Relaxed structures from a DFT study of SiCl3F adsorbed on Si-terminated MnP-type RhSi(011) (axes b < a < c)

They can include metastable forms and reference structures, such as a clean host or a free molecule. Learned potentials proposed many of the starting structures, and made any amorphous part.

A slab (Cl3FRh48Si49), relaxed in rev-vdW-DF2 with the first 48 atoms held:
101
Lattice="13.2151 0 0 -5.5688 11.9845 0 0 0 25" pbc="T T F"
Si 12.645 1.027 6
Si 5.431 1.414 6
Si 7.949 4.023 6
Si 0.735 4.41 6
Si 3.253 7.019 6
Si 9.255 7.406 6
Si -1.443 10.016 6
Si 4.559 10.403 6
Rh 10.353 0.718 6.726
Rh 1.421 2.201 6.726
Rh 5.657 3.714 6.726
Rh 9.94 5.197 6.726
Rh 0.961 6.71 6.726
Rh 5.244 8.194 6.726
Rh -3.735 9.707 6.726
Rh 0.548 11.19 6.726
Rh 3.475 0.243 6.992
Rh 7.711 1.756 6.992
Rh -1.221 3.239 6.992
Rh 3.015 4.752 6.992
Rh 7.298 6.235 6.992
Rh -1.681 7.748 6.992
Rh 2.602 9.231 6.992
Rh 6.838 10.744 6.992
Si 3.701 2.543 7.718
Si 9.702 2.93 7.718
Si -0.995 5.539 7.718
Si 5.006 5.926 7.718
Si 7.524 8.535 7.718
Si 0.31 8.922 7.718
Si 2.828 11.531 7.718
Si -4.386 11.918 7.718
Si 0.161 2.173 8.795
Si 6.162 2.559 8.795
Si 8.68 5.169 8.795
Si 1.466 5.556 8.795
Si 3.984 8.165 8.795
Si -3.23 8.552 8.795
Si -0.712 11.161 8.795
Si 5.289 11.548 8.795
Rh 6.848 0.35 9.521
Rh 11.084 1.863 9.521
Rh 2.152 3.346 9.521
Rh 6.388 4.859 9.521
Rh -2.544 6.343 9.521
Rh 1.692 7.856 9.521
Rh 5.975 9.339 9.521
Rh -3.004 10.852 9.521
Rh 4.222 1.396 9.731
Rh 8.443 2.919 9.731
Rh -0.473 4.392 9.731
Rh 3.746 5.916 9.731
Rh 8.046 7.388 9.73
Rh -0.951 8.912 9.731
Rh 3.349 10.382 9.729
Rh 7.569 11.909 9.731
Si 9.127 0.704 10.489
Si 1.929 1.085 10.486
Si 4.43 3.705 10.485
Si 10.45 4.082 10.482
Si -0.266 6.702 10.486
Si 5.752 7.077 10.483
Si 8.255 9.697 10.483
Si 1.056 10.073 10.482
Si 5.62 0.478 11.662
Si 11.715 0.808 11.664
Si 0.927 3.474 11.665
Si 7.016 3.801 11.664
Si 9.448 6.472 11.663
Si 2.321 6.799 11.664
Si 4.749 9.467 11.661
Si -2.375 9.796 11.664
Rh 3.322 0.182 12.268
Rh 7.718 1.591 12.265
Rh -1.374 3.18 12.267
Rh 3.022 4.589 12.268
Rh 7.146 6.173 12.264
Rh -1.673 7.585 12.27
Rh 2.45 9.171 12.264
Rh 6.847 10.579 12.264
Rh 0.723 1.18 12.509
Rh 5.023 2.653 12.509
Rh 9.241 4.181 12.503
Rh 0.329 5.651 12.508
Rh 4.546 7.174 12.506
Rh 8.848 8.646 12.508
Rh -0.15 10.168 12.505
Rh 4.153 11.645 12.521
Si 9.942 1.974 13.033
Si 2.72 2.358 13.046
Si 5.25 4.96 13.045
Si -1.976 5.354 13.047
Si 0.555 7.957 13.049
Si 6.545 8.346 13.039
Si -4.142 10.952 13.047
Si 1.842 11.347 13.039
Cl 5.011 10.853 15.707
F 2.24 11.685 16.266
Cl 9.672 1.971 16.514
Si 3.714 11.979 16.788
Cl 3.797 11.503 18.756

A slab (Cl3FRh48Si49), relaxed in rev-vdW-DF2 with the first 48 atoms held:
101
Lattice="13.2151 0 0 -5.5688 11.9845 0 0 0 25" pbc="T T F"
Si 12.645 1.027 6
Si 5.431 1.414 6
Si 7.949 4.023 6
Si 0.735 4.41 6
Si 3.253 7.019 6
Si 9.255 7.406 6
Si -1.443 10.016 6
Si 4.559 10.403 6
Rh 10.353 0.718 6.726
Rh 1.421 2.201 6.726
Rh 5.657 3.714 6.726
Rh 9.94 5.197 6.726
Rh 0.961 6.71 6.726
Rh 5.244 8.194 6.726
Rh -3.735 9.707 6.726
Rh 0.548 11.19 6.726
Rh 3.475 0.243 6.992
Rh 7.711 1.756 6.992
Rh -1.221 3.239 6.992
Rh 3.015 4.752 6.992
Rh 7.298 6.235 6.992
Rh -1.681 7.748 6.992
Rh 2.602 9.231 6.992
Rh 6.838 10.744 6.992
Si 3.701 2.543 7.718
Si 9.702 2.93 7.718
Si -0.995 5.539 7.718
Si 5.006 5.926 7.718
Si 7.524 8.535 7.718
Si 0.31 8.922 7.718
Si 2.828 11.531 7.718
Si -4.386 11.918 7.718
Si 0.161 2.173 8.795
Si 6.162 2.559 8.795
Si 8.68 5.169 8.795
Si 1.466 5.556 8.795
Si 3.984 8.165 8.795
Si -3.23 8.552 8.795
Si -0.712 11.161 8.795
Si 5.289 11.548 8.795
Rh 6.848 0.35 9.521
Rh 11.084 1.863 9.521
Rh 2.152 3.346 9.521
Rh 6.388 4.859 9.521
Rh -2.544 6.343 9.521
Rh 1.692 7.856 9.521
Rh 5.975 9.339 9.521
Rh -3.004 10.852 9.521
Rh 4.222 1.395 9.731
Rh 8.442 2.921 9.727
Rh -0.474 4.392 9.732
Rh 3.746 5.915 9.732
Rh 8.046 7.388 9.73
Rh -0.95 8.912 9.732
Rh 3.35 10.383 9.73
Rh 7.569 11.908 9.731
Si 9.128 0.709 10.478
Si 1.929 1.085 10.485
Si 4.431 3.702 10.489
Si 10.446 4.081 10.489
Si -0.266 6.701 10.485
Si 5.752 7.078 10.483
Si 8.254 9.697 10.485
Si 1.056 10.073 10.485
Si 5.622 0.478 11.661
Si 11.716 0.807 11.663
Si 0.926 3.473 11.663
Si 7.019 3.805 11.66
Si 9.448 6.47 11.664
Si 2.322 6.799 11.664
Si 4.752 9.465 11.663
Si -2.374 9.796 11.665
Rh 3.324 0.183 12.269
Rh 7.721 1.592 12.252
Rh -1.374 3.178 12.271
Rh 3.023 4.588 12.271
Rh 7.147 6.178 12.264
Rh -1.673 7.585 12.269
Rh 2.45 9.17 12.268
Rh 6.847 10.581 12.268
Rh 0.724 1.18 12.508
Rh 5.027 2.655 12.517
Rh 9.242 4.178 12.516
Rh 0.328 5.649 12.508
Rh 4.547 7.175 12.507
Rh 8.848 8.646 12.508
Rh -0.148 10.171 12.509
Rh 4.152 11.64 12.502
Si 9.946 1.96 13.038
Si 2.717 2.359 13.044
Si 5.247 4.966 13.038
Si -1.973 5.354 13.049
Si 0.555 7.956 13.046
Si 6.545 8.35 13.047
Si -4.141 10.952 13.048
Si 1.85 11.346 13.04
Cl 5.629 1.563 15.816
Cl 7.649 4.229 15.808
Cl 8.87 1.212 16.552
Si 7.253 2.434 16.673
F 6.93 2.678 18.208

A slab (Cl3FRh48Si49), relaxed in rev-vdW-DF2 with the first 48 atoms held:
101
Lattice="13.2151 0 0 -5.5688 11.9845 0 0 0 25" pbc="T T F"
Si 12.645 1.027 6
Si 5.431 1.414 6
Si 7.949 4.023 6
Si 0.735 4.41 6
Si 3.253 7.019 6
Si 9.255 7.406 6
Si -1.443 10.016 6
Si 4.559 10.403 6
Rh 10.353 0.718 6.726
Rh 1.421 2.201 6.726
Rh 5.657 3.714 6.726
Rh 9.94 5.197 6.726
Rh 0.961 6.71 6.726
Rh 5.244 8.194 6.726
Rh -3.735 9.707 6.726
Rh 0.548 11.19 6.726
Rh 3.475 0.243 6.992
Rh 7.711 1.756 6.992
Rh -1.221 3.239 6.992
Rh 3.015 4.752 6.992
Rh 7.298 6.235 6.992
Rh -1.681 7.748 6.992
Rh 2.602 9.231 6.992
Rh 6.838 10.744 6.992
Si 3.701 2.543 7.718
Si 9.702 2.93 7.718
Si -0.995 5.539 7.718
Si 5.006 5.926 7.718
Si 7.524 8.535 7.718
Si 0.31 8.922 7.718
Si 2.828 11.531 7.718
Si -4.386 11.918 7.718
Si 0.161 2.173 8.795
Si 6.162 2.559 8.795
Si 8.68 5.169 8.795
Si 1.466 5.556 8.795
Si 3.984 8.165 8.795
Si -3.23 8.552 8.795
Si -0.712 11.161 8.795
Si 5.289 11.548 8.795
Rh 6.848 0.35 9.521
Rh 11.084 1.863 9.521
Rh 2.152 3.346 9.521
Rh 6.388 4.859 9.521
Rh -2.544 6.343 9.521
Rh 1.692 7.856 9.521
Rh 5.975 9.339 9.521
Rh -3.004 10.852 9.521
Rh 4.222 1.396 9.732
Rh 8.442 2.919 9.731
Rh -0.473 4.393 9.731
Rh 3.746 5.916 9.732
Rh 8.046 7.388 9.73
Rh -0.95 8.912 9.731
Rh 3.349 10.382 9.73
Rh 7.569 11.909 9.729
Si 9.128 0.705 10.488
Si 1.928 1.085 10.488
Si 4.43 3.705 10.485
Si 10.449 4.082 10.483
Si -0.265 6.701 10.486
Si 5.752 7.077 10.485
Si 8.255 9.697 10.48
Si 1.056 10.073 10.484
Si 5.621 0.477 11.662
Si 11.715 0.809 11.662
Si 0.928 3.474 11.665
Si 7.017 3.803 11.663
Si 9.448 6.471 11.663
Si 2.322 6.801 11.665
Si 4.75 9.468 11.661
Si -2.371 9.795 11.662
Rh 3.322 0.182 12.27
Rh 7.718 1.591 12.266
Rh -1.373 3.181 12.267
Rh 3.023 4.59 12.269
Rh 7.146 6.174 12.266
Rh -1.672 7.585 12.269
Rh 2.451 9.172 12.267
Rh 6.849 10.581 12.257
Rh 0.724 1.181 12.513
Rh 5.024 2.653 12.507
Rh 9.242 4.181 12.505
Rh 0.33 5.65 12.509
Rh 4.548 7.176 12.51
Rh 8.848 8.645 12.506
Rh -0.148 10.168 12.508
Rh 4.155 11.645 12.52
Si 9.94 1.973 13.033
Si 2.722 2.359 13.047
Si 5.25 4.96 13.045
Si -1.975 5.354 13.048
Si 0.556 7.956 13.048
Si 6.547 8.349 13.04
Si -4.139 10.948 13.039
Si 1.844 11.349 13.045
Cl 4.715 10.608 15.811
Cl 12.855 0.762 16.003
F 10.024 1.53 16.183
Si 10.978 0.341 16.645
Cl 10.914 0.229 18.668

A slab (Cl3FRh48Si49), relaxed in rev-vdW-DF2 with the first 48 atoms held:
101
Lattice="13.2151 0 0 -5.5688 11.9845 0 0 0 25" pbc="T T F"
Si 12.645 1.027 6
Si 5.431 1.414 6
Si 7.949 4.023 6
Si 0.735 4.41 6
Si 3.253 7.019 6
Si 9.255 7.406 6
Si -1.443 10.016 6
Si 4.559 10.403 6
Rh 10.353 0.718 6.726
Rh 1.421 2.201 6.726
Rh 5.657 3.714 6.726
Rh 9.94 5.197 6.726
Rh 0.961 6.71 6.726
Rh 5.244 8.194 6.726
Rh -3.735 9.707 6.726
Rh 0.548 11.19 6.726
Rh 3.475 0.243 6.992
Rh 7.711 1.756 6.992
Rh -1.221 3.239 6.992
Rh 3.015 4.752 6.992
Rh 7.298 6.235 6.992
Rh -1.681 7.748 6.992
Rh 2.602 9.231 6.992
Rh 6.838 10.744 6.992
Si 3.701 2.543 7.718
Si 9.702 2.93 7.718
Si -0.995 5.539 7.718
Si 5.006 5.926 7.718
Si 7.524 8.535 7.718
Si 0.31 8.922 7.718
Si 2.828 11.531 7.718
Si -4.386 11.918 7.718
Si 0.161 2.173 8.795
Si 6.162 2.559 8.795
Si 8.68 5.169 8.795
Si 1.466 5.556 8.795
Si 3.984 8.165 8.795
Si -3.23 8.552 8.795
Si -0.712 11.161 8.795
Si 5.289 11.548 8.795
Rh 6.848 0.35 9.521
Rh 11.084 1.863 9.521
Rh 2.152 3.346 9.521
Rh 6.388 4.859 9.521
Rh -2.544 6.343 9.521
Rh 1.692 7.856 9.521
Rh 5.975 9.339 9.521
Rh -3.004 10.852 9.521
Rh 4.222 1.396 9.731
Rh 8.442 2.919 9.731
Rh -0.473 4.392 9.729
Rh 3.746 5.917 9.73
Rh 8.046 7.388 9.731
Rh -0.95 8.911 9.732
Rh 3.35 10.384 9.732
Rh 7.568 11.906 9.729
Si 9.127 0.709 10.485
Si 1.925 1.084 10.488
Si 4.431 3.707 10.482
Si 10.448 4.082 10.481
Si -0.265 6.7 10.487
Si 5.753 7.077 10.486
Si 8.254 9.697 10.484
Si 1.057 10.073 10.485
Si 5.624 0.474 11.664
Si 11.717 0.807 11.661
Si 0.929 3.475 11.662
Si 7.02 3.805 11.664
Si 9.446 6.47 11.662
Si 2.324 6.799 11.665
Si 4.752 9.466 11.665
Si -2.372 9.792 11.662
Rh 3.323 0.178 12.264
Rh 7.72 1.592 12.267
Rh -1.373 3.179 12.258
Rh 3.027 4.589 12.266
Rh 7.147 6.174 12.27
Rh -1.671 7.583 12.27
Rh 2.452 9.17 12.269
Rh 6.849 10.582 12.266
Rh 0.727 1.184 12.521
Rh 5.029 2.652 12.503
Rh 9.244 4.176 12.506
Rh 0.33 5.648 12.512
Rh 4.549 7.174 12.509
Rh 8.848 8.644 12.507
Rh -0.148 10.168 12.508
Rh 4.155 11.642 12.51
Si 9.945 1.964 13.041
Si 2.733 2.355 13.032
Si 5.251 4.959 13.048
Si -1.978 5.354 13.04
Si 0.556 7.956 13.047
Si 6.545 8.351 13.048
Si -4.136 10.947 13.045
Si 1.85 11.345 13.046
Cl -0.424 1.215 15.792
Cl 0.468 4.436 15.988
Cl 2.734 2.043 16.471
Si 0.783 2.568 16.709
F 0.454 2.559 18.261

A slab (Cl3FRh48Si49), relaxed in rev-vdW-DF2 with the first 48 atoms held:
101
Lattice="13.2151 0 0 -5.5688 11.9845 0 0 0 25" pbc="T T F"
Si 12.645 1.027 6
Si 5.431 1.414 6
Si 7.949 4.023 6
Si 0.735 4.41 6
Si 3.253 7.019 6
Si 9.255 7.406 6
Si -1.443 10.016 6
Si 4.559 10.403 6
Rh 10.353 0.718 6.726
Rh 1.421 2.201 6.726
Rh 5.657 3.714 6.726
Rh 9.94 5.197 6.726
Rh 0.961 6.71 6.726
Rh 5.244 8.194 6.726
Rh -3.735 9.707 6.726
Rh 0.548 11.19 6.726
Rh 3.475 0.243 6.992
Rh 7.711 1.756 6.992
Rh -1.221 3.239 6.992
Rh 3.015 4.752 6.992
Rh 7.298 6.235 6.992
Rh -1.681 7.748 6.992
Rh 2.602 9.231 6.992
Rh 6.838 10.744 6.992
Si 3.701 2.543 7.718
Si 9.702 2.93 7.718
Si -0.995 5.539 7.718
Si 5.006 5.926 7.718
Si 7.524 8.535 7.718
Si 0.31 8.922 7.718
Si 2.828 11.531 7.718
Si -4.386 11.918 7.718
Si 0.161 2.173 8.795
Si 6.162 2.559 8.795
Si 8.68 5.169 8.795
Si 1.466 5.556 8.795
Si 3.984 8.165 8.795
Si -3.23 8.552 8.795
Si -0.712 11.161 8.795
Si 5.289 11.548 8.795
Rh 6.848 0.35 9.521
Rh 11.084 1.863 9.521
Rh 2.152 3.346 9.521
Rh 6.388 4.859 9.521
Rh -2.544 6.343 9.521
Rh 1.692 7.856 9.521
Rh 5.975 9.339 9.521
Rh -3.004 10.852 9.521
Rh 4.223 1.396 9.731
Rh 8.442 2.92 9.731
Rh -0.473 4.391 9.731
Rh 3.746 5.915 9.731
Rh 8.046 7.388 9.732
Rh -0.951 8.911 9.728
Rh 3.349 10.385 9.73
Rh 7.569 11.908 9.73
Si 9.127 0.709 10.483
Si 1.93 1.085 10.483
Si 4.43 3.705 10.486
Si 10.449 4.08 10.486
Si -0.266 6.7 10.479
Si 5.752 7.077 10.486
Si 8.254 9.697 10.483
Si 1.052 10.073 10.49
Si 5.625 0.477 11.664
Si 11.716 0.809 11.664
Si 0.929 3.471 11.664
Si 7.019 3.802 11.665
Si 9.447 6.467 11.664
Si 2.327 6.797 11.663
Si 4.75 9.463 11.663
Si -2.371 9.795 11.661
Rh 3.323 0.18 12.265
Rh 7.722 1.592 12.268
Rh -1.372 3.178 12.27
Rh 3.024 4.587 12.27
Rh 7.147 6.173 12.268
Rh -1.672 7.583 12.26
Rh 2.45 9.17 12.264
Rh 6.847 10.579 12.264
Rh 0.726 1.18 12.508
Rh 5.025 2.651 12.508
Rh 9.245 4.177 12.508
Rh 0.328 5.646 12.502
Rh 4.549 7.171 12.511
Rh 8.85 8.644 12.506
Rh -0.145 10.172 12.523
Rh 4.157 11.641 12.504
Si 9.948 1.963 13.046
Si 2.722 2.356 13.047
Si 5.252 4.958 13.046
Si -1.974 5.355 13.05
Si 0.557 7.95 13.028
Si 6.545 8.349 13.045
Si -4.144 10.95 13.04
Si 1.86 11.345 13.04
Cl -1.201 10.446 15.719
F 1.67 10.73 16.295
Cl 0.85 7.902 16.418
Si 0.429 9.86 16.777
Cl 0.162 10.173 18.76
